Relaxed point defects in Rb2Ga2Se3 (C2/m)

Each is one defect in a periodic cell, named by the atoms that it adds and removes. Nearby atoms may have rearranged, and its site needn't be the most stable one. Unless it was free, the lattice is the bulk crystal's, which may come from another functional.

Se in place of one Rb atom (Ga16Rb15Se25, charge +2, atomic moments summing to 0.7 μB), loosely relaxed in r2SCAN+rVV10:
56
Lattice="0 -12.3949 0 5.9648 -6.1975 -9.2654 8.378 -6.1975 9.2846" pbc="T T T"
Rb 5.958 -10.557 -9.217
Se 7.072 -16.292 -6.879
Se 7.038 -8.454 -6.885
Se 7.252 -12.405 -6.629
Ga 4.802 -8.262 -5.877
Ga 8.38 -14.446 -5.832
Ga 8.328 -10.305 -5.833
Ga 4.976 -16.601 -5.717
Rb 8.382 -18.606 -4.598
Se 4.136 -12.775 -4.641
Ga 8.4 -14.47 -3.398
Ga 8.333 -10.321 -3.418
Ga 4.768 -8.317 -3.442
Ga 4.832 -16.541 -3.298
Se 2.395 -12.48 -2.982
Se 9.327 -12.379 -2.46
Se 6.014 -10.228 -2.527
Se 9.694 -20.89 -2.359
Se 9.725 -16.3 -2.38
Se 6.126 -14.671 -2.405
Se 2.524 -8.483 -2.389
Se 5.722 -6.256 -2.425
Se 2.537 -3.981 -2.387
Rb 0.185 -12.397 -0.064
Rb 7.137 -8.148 -0.067
Rb 10.741 -18.552 -0.017
Rb 7.149 -16.74 -0.004
Rb 3.618 -14.249 -0.015
Rb 10.755 -14.218 0.021
Rb 7.15 -12.378 -0.031
Rb 3.643 -10.549 -0.03
Rb 10.841 -10.446 0.021
Rb 0.022 -8.032 -0.002
Rb 3.525 -6.21 0.112
Se 8.21 -14.649 2.346
Se 8.288 -10.116 2.345
Se 11.84 -16.279 2.391
Se 4.664 -8.47 2.388
Se 4.619 -3.923 2.376
Se 8.578 -18.565 2.485
Se 5.047 -12.379 2.513
Se 12.268 -12.297 2.461
Se 11.907 -20.59 2.957
Ga 9.578 -16.445 3.304
Ga 5.966 -14.509 3.409
Ga 6.001 -10.289 3.425
Ga 9.355 -8.246 3.463
Rb 9.591 -12.421 4.595
Rb 5.949 -6.179 4.645
Ga 9.547 -16.311 5.72
Ga 5.962 -14.49 5.846
Ga 9.495 -8.512 5.848
Ga 6 -10.304 5.862
Se 6.958 -12.406 6.771
Se 7.387 -16.34 6.872
Se 7.338 -8.453 6.952

Se in place of one Rb atom (Ga16Rb15Se25, charge -2, atomic moments summing to 0.6 μB), relaxed in r2SCAN+rVV10:
56
Lattice="0 -12.3949 0 5.9648 -6.1975 -9.2654 8.378 -6.1975 9.2846" pbc="T T T"
Se 7.086 -8.519 -7.028
Se 7.399 -12.347 -6.569
Se 7.07 -16.317 -6.545
Ga 4.905 -8.296 -5.93
Ga 8.416 -10.27 -5.824
Ga 4.788 -16.513 -5.707
Ga 8.387 -14.421 -5.731
Rb 8.318 -18.715 -4.56
Rb 4.732 -12.346 -4.562
Ga 4.842 -8.323 -3.509
Ga 8.414 -10.245 -3.38
Ga 4.738 -16.527 -3.305
Ga 8.425 -14.458 -3.314
Se 2.579 -8.515 -2.68
Se 2.072 -12.392 -2.507
Se 9.405 -12.322 -2.417
Se 6.138 -10.113 -2.376
Se 5.636 -6.242 -2.366
Se 9.736 -20.827 -2.325
Se 9.682 -16.348 -2.32
Se 6.122 -14.664 -2.341
Se 2.458 -3.904 -2.341
Rb 3.101 -6.47 -0.115
Se 14.333 -20.825 0.011
Rb 7.171 -16.791 0.005
Rb 3.585 -14.222 -0.04
Rb 7.174 -12.34 0.005
Rb 3.197 -10.314 0.023
Rb 11.143 -10.322 -0.004
Rb 7.17 -8.062 0.009
Rb 11.238 -18.866 0.123
Rb 10.757 -14.224 0.052
Se 11.884 -16.299 2.35
Se 4.609 -8.415 2.343
Se 4.66 -3.957 2.321
Se 8.71 -18.635 2.379
Se 8.217 -14.665 2.357
Se 4.945 -12.316 2.429
Se 8.208 -10.115 2.387
Se 12.268 -12.391 2.523
Se 11.77 -20.908 2.694
Ga 9.605 -16.527 3.317
Ga 5.911 -14.461 3.323
Ga 5.929 -10.235 3.389
Ga 9.505 -8.325 3.521
Rb 9.611 -12.351 4.578
Rb 6.034 -6.298 4.577
Ga 9.561 -16.511 5.719
Ga 5.953 -14.413 5.741
Ga 5.926 -10.267 5.83
Ga 9.439 -8.296 5.942
Se 7.286 -16.292 6.569
Se 6.944 -12.343 6.58
Se 7.254 -8.515 7.036
Rb 8.377 -18.164 9.283
Rb 8.375 -10.911 9.28

Se in place of one Ga atom (Ga15Rb16Se25, charge +1), relaxed in r2SCAN+rVV10:
56
Lattice="0 -12.3949 0 5.9648 -6.1975 -9.2654 8.378 -6.1975 9.2846" pbc="T T T"
Rb 5.983 -14.302 -9.223
Se 7.046 -8.475 -6.892
Se 7.439 -12.385 -6.804
Se 7.026 -16.316 -6.666
Ga 8.39 -10.298 -5.86
Ga 4.814 -8.394 -5.856
Ga 4.788 -16.515 -5.778
Ga 8.441 -14.412 -5.83
Rb 4.733 -12.216 -4.695
Rb 8.497 -18.648 -4.637
Ga 8.513 -14.367 -3.423
Ga 8.385 -10.297 -3.417
Ga 4.751 -8.515 -3.447
Se 4.776 -16.503 -3.079
Se 5.84 -6.461 -2.629
Se 6.21 -14.324 -2.521
Se 2.102 -12.384 -2.491
Se 9.439 -12.311 -2.45
Se 2.274 -3.924 -2.536
Se 9.695 -20.879 -2.35
Se 9.683 -16.275 -2.376
Se 2.526 -8.516 -2.391
Se 6.14 -10.207 -2.336
Rb 7.107 -16.686 -0.148
Rb 3.597 -14.3 -0.091
Rb 3.63 -6.18 -0.093
Rb 10.765 -18.603 -0.009
Rb 14.298 -16.75 0.047
Rb 10.733 -14.184 0.031
Rb 3.566 -10.574 0.013
Rb 7.187 -8.094 0.03
Rb 7.275 -12.357 0.06
Rb 14.3 -12.392 0.071
Rb 10.813 -10.473 0.093
Se 11.778 -16.282 2.303
Se 8.203 -14.722 2.34
Se 4.666 -8.49 2.334
Se 4.652 -3.92 2.345
Se 8.604 -18.566 2.419
Se 8.258 -10.128 2.426
Se 5.054 -12.405 2.453
Se 11.849 -20.878 2.626
Se 12.215 -12.387 2.71
Ga 9.554 -16.497 3.398
Ga 5.976 -14.505 3.405
Ga 5.979 -10.309 3.412
Ga 9.482 -8.249 3.422
Rb 9.464 -12.525 4.619
Rb 6.006 -6.187 4.592
Ga 9.53 -16.496 5.844
Ga 9.405 -8.16 5.821
Ga 5.964 -14.494 5.851
Ga 5.962 -10.306 5.855
Se 6.923 -12.399 6.785
Se 7.302 -16.313 6.891
Se 7.248 -8.467 6.936

Se in place of one Ga atom (Ga15Rb16Se25, charge -1), relaxed in r2SCAN+rVV10:
56
Lattice="0 -12.3949 0 5.9648 -6.1975 -9.2654 8.378 -6.1975 9.2846" pbc="T T T"
Rb 6 -14.256 -9.219
Se 7.466 -12.359 -6.856
Se 7.056 -8.472 -6.899
Se 6.925 -16.295 -6.669
Ga 8.384 -10.284 -5.859
Ga 4.798 -8.4 -5.865
Ga 4.686 -16.697 -5.703
Ga 8.355 -14.41 -5.726
Rb 8.577 -18.585 -4.743
Rb 4.843 -12.517 -4.597
Ga 8.409 -10.32 -3.407
Ga 4.875 -8.494 -3.434
Ga 8.369 -14.324 -3.277
Se 4.314 -4.861 -3.322
Se 6.111 -6.561 -2.67
Se 2.096 -12.332 -2.529
Se 9.57 -12.279 -2.503
Se 9.681 -20.838 -2.367
Se 9.645 -16.323 -2.402
Se 6.146 -10.302 -2.374
Se 2.597 -8.495 -2.381
Se 1.987 -3.771 -2.363
Se 6.302 -14.373 -2.196
Rb 3.673 -14.294 -0.211
Rb 3.641 -6.069 -0.222
Rb 7.112 -16.741 -0.143
Rb 10.781 -18.635 -0.031
Rb 14.165 -16.66 0.038
Rb 0.033 -12.398 0.004
Rb 3.57 -10.59 0.009
Rb 10.624 -14.31 0.051
Rb 7.422 -12.298 0.054
Rb 10.831 -10.469 0.052
Rb 7.133 -8.162 0.056
Se 4.642 -3.872 2.321
Se 8.633 -18.565 2.402
Se 11.805 -16.405 2.397
Se 8.219 -14.703 2.388
Se 5.117 -12.393 2.387
Se 4.589 -8.494 2.371
Se 12.197 -12.517 2.451
Se 8.247 -10.108 2.467
Se 11.789 -20.989 2.649
Ga 9.557 -16.501 3.422
Ga 5.978 -14.482 3.398
Ga 5.966 -10.291 3.42
Ga 9.466 -8.237 3.506
Rb 6.027 -6.109 4.506
Rb 9.625 -12.425 4.676
Ga 5.956 -14.454 5.847
Ga 9.565 -16.444 5.856
Ga 5.907 -10.262 5.861
Ga 9.266 -8.133 5.912
Se 6.943 -12.368 6.746
Se 7.318 -16.255 6.888
Se 7.021 -8.31 6.907

Se in place of one Ga atom (Ga15Rb16Se25, charge -3), relaxed in r2SCAN+rVV10:
56
Lattice="0 -12.3949 0 5.9648 -6.1975 -9.2654 8.378 -6.1975 9.2846" pbc="T T T"
Se 7.079 -16.269 -7.029
Se 7.04 -8.497 -6.869
Se 7.452 -12.388 -6.806
Ga 4.708 -16.423 -6.227
Ga 8.374 -10.298 -5.859
Ga 8.368 -14.484 -5.799
Ga 4.795 -8.256 -5.77
Rb 8.196 -18.493 -4.662
Rb 4.843 -12.839 -4.601
Se 3.959 -16.176 -4.121
Ga 8.381 -10.35 -3.436
Ga 8.334 -14.415 -3.32
Ga 4.955 -8.286 -3.31
Se 9.517 -12.349 -2.574
Se 9.673 -16.35 -2.464
Se 2.184 -12.372 -2.544
Se 6.113 -10.346 -2.484
Se 9.659 -20.846 -2.436
Se 2.597 -8.511 -2.374
Se 5.965 -6.461 -2.252
Se 6.414 -14.488 -2.004
Se 1.867 -3.81 -1.738
Rb 10.602 -18.528 -0.153
Rb 3.747 -14.221 -0.113
Rb 10.797 -10.58 -0.101
Rb 0.121 -7.952 -0.112
Rb 3.566 -6.065 -0.138
Rb 0.128 -0.16 -0.069
Rb 10.597 -14.361 0.025
Rb 3.669 -10.543 -0.028
Rb 7.173 -16.816 0.06
Rb 7.385 -12.26 0.102
Rb 7.252 -8.299 0.095
Rb 13.876 -16.749 0.262
Se 11.777 -20.749 1.982
Se 12.234 -12.479 2.278
Se 4.682 -8.471 2.413
Se 4.656 -3.873 2.362
Se 8.7 -18.638 2.541
Se 8.251 -14.643 2.481
Se 5.04 -12.375 2.513
Se 8.364 -10.19 2.528
Se 11.771 -16.326 2.605
Ga 5.989 -14.471 3.431
Ga 6.055 -10.3 3.447
Ga 9.507 -16.525 3.503
Ga 9.813 -8.393 3.564
Rb 6.064 -6.093 4.535
Rb 9.88 -12.249 4.828
Ga 9.578 -16.48 5.91
Ga 5.967 -14.48 5.863
Ga 5.962 -10.263 5.862
Ga 9.504 -8.368 6.027
Se 6.959 -12.388 6.739
Se 7.072 -8.323 6.845
Se 7.316 -16.288 6.939

Se in place of one Ga atom (Ga15Rb16Se25, charge +2, atomic moments summing to 0.7 μB), relaxed in r2SCAN+rVV10:
56
Lattice="0 -12.3949 0 5.9648 -6.1975 -9.2654 8.378 -6.1975 9.2846" pbc="T T T"
Rb 5.983 -14.306 -9.233
Se 7.054 -8.476 -6.878
Se 7.427 -12.391 -6.789
Se 7.047 -16.322 -6.677
Ga 4.791 -16.504 -5.891
Ga 8.398 -10.309 -5.858
Ga 4.827 -8.366 -5.879
Ga 8.447 -14.411 -5.848
Rb 4.76 -12.226 -4.668
Rb 8.497 -18.654 -4.622
Ga 4.708 -8.501 -3.457
Ga 8.543 -14.411 -3.435
Ga 8.389 -10.279 -3.415
Se 4.768 -16.5 -3.17
Se 5.776 -6.379 -2.656
Se 6.216 -14.429 -2.522
Se 2.118 -12.379 -2.5
Se 2.323 -3.918 -2.532
Se 9.707 -16.292 -2.378
Se 9.375 -12.332 -2.447
Se 2.508 -8.508 -2.404
Se 9.695 -20.877 -2.341
Se 6.14 -10.134 -2.339
Rb 7.137 -16.696 -0.106
Rb 3.592 -14.288 -0.063
Rb 3.616 -6.196 -0.059
Rb 10.769 -18.594 0.002
Rb 10.737 -14.195 0.028
Rb 3.567 -10.565 0.011
Rb 7.19 -8.055 0.04
Rb 14.293 -16.766 0.071
Rb 14.303 -12.401 0.054
Rb 7.24 -12.349 0.067
Rb 10.795 -10.478 0.083
Se 11.785 -16.275 2.348
Se 8.205 -14.711 2.347
Se 4.674 -8.494 2.346
Se 8.255 -10.122 2.412
Se 4.654 -3.922 2.358
Se 8.611 -18.565 2.452
Se 5.046 -12.407 2.469
Se 11.85 -20.853 2.609
Se 12.198 -12.384 2.697
Ga 9.546 -16.482 3.407
Ga 5.98 -14.504 3.413
Ga 5.984 -10.319 3.41
Ga 9.485 -8.261 3.414
Rb 9.449 -12.507 4.612
Rb 5.99 -6.2 4.615
Ga 9.421 -8.147 5.82
Ga 9.514 -16.501 5.851
Ga 5.961 -14.497 5.857
Ga 5.986 -10.327 5.853
Se 6.931 -12.412 6.794
Se 7.292 -16.322 6.892
Se 7.284 -8.501 6.939

Se in place of one Ga atom (Ga15Rb16Se25, charge -2, atomic moments summing to 0.6 μB), loosely relaxed in r2SCAN+rVV10:
56
Lattice="0 -12.3949 0 5.9648 -6.1975 -9.2654 8.378 -6.1975 9.2846" pbc="T T T"
Se 7.082 -16.254 -6.993
Se 7.049 -8.485 -6.872
Se 7.437 -12.386 -6.797
Ga 4.772 -16.385 -6.119
Ga 8.38 -10.298 -5.858
Ga 8.401 -14.465 -5.827
Ga 4.822 -8.283 -5.743
Rb 4.775 -12.637 -4.66
Rb 8.229 -18.503 -4.627
Se 4.379 -15.992 -3.876
Ga 8.39 -14.42 -3.369
Ga 8.381 -10.356 -3.427
Ga 4.943 -8.349 -3.289
Se 2.147 -12.412 -2.528
Se 9.487 -12.365 -2.526
Se 9.669 -20.863 -2.42
Se 9.689 -16.318 -2.41
Se 6.125 -10.376 -2.447
Se 2.575 -8.535 -2.385
Se 5.931 -6.498 -2.272
Se 6.354 -14.491 -2.17
Se 1.941 -3.921 -1.931
Rb 10.657 -18.555 -0.113
Rb 3.682 -14.271 -0.122
Rb 10.783 -10.586 -0.067
Rb 0.092 -7.96 -0.097
Rb 3.562 -6.117 -0.112
Rb 7.149 -16.8 -0.005
Rb 3.651 -10.559 -0.028
Rb 0.066 -0.081 -0.038
Rb 10.678 -14.295 0.056
Rb 7.328 -12.34 0.095
Rb 7.254 -8.31 0.063
Rb 13.961 -16.703 0.196
Se 11.75 -20.806 2.103
Se 4.652 -3.883 2.35
Se 12.257 -12.405 2.436
Se 4.687 -8.469 2.378
Se 8.645 -18.631 2.508
Se 11.769 -16.298 2.539
Se 8.246 -14.665 2.454
Se 5.012 -12.396 2.504
Se 8.309 -10.196 2.513
Ga 5.981 -14.483 3.425
Ga 6.005 -10.313 3.435
Ga 9.52 -16.522 3.49
Ga 9.656 -8.316 3.496
Rb 6.013 -6.095 4.551
Rb 9.835 -12.284 4.798
Ga 9.566 -16.508 5.906
Ga 5.964 -14.484 5.858
Ga 5.959 -10.277 5.857
Ga 9.493 -8.378 5.978
Se 6.959 -12.393 6.733
Se 7.113 -8.34 6.825
Se 7.31 -16.295 6.926
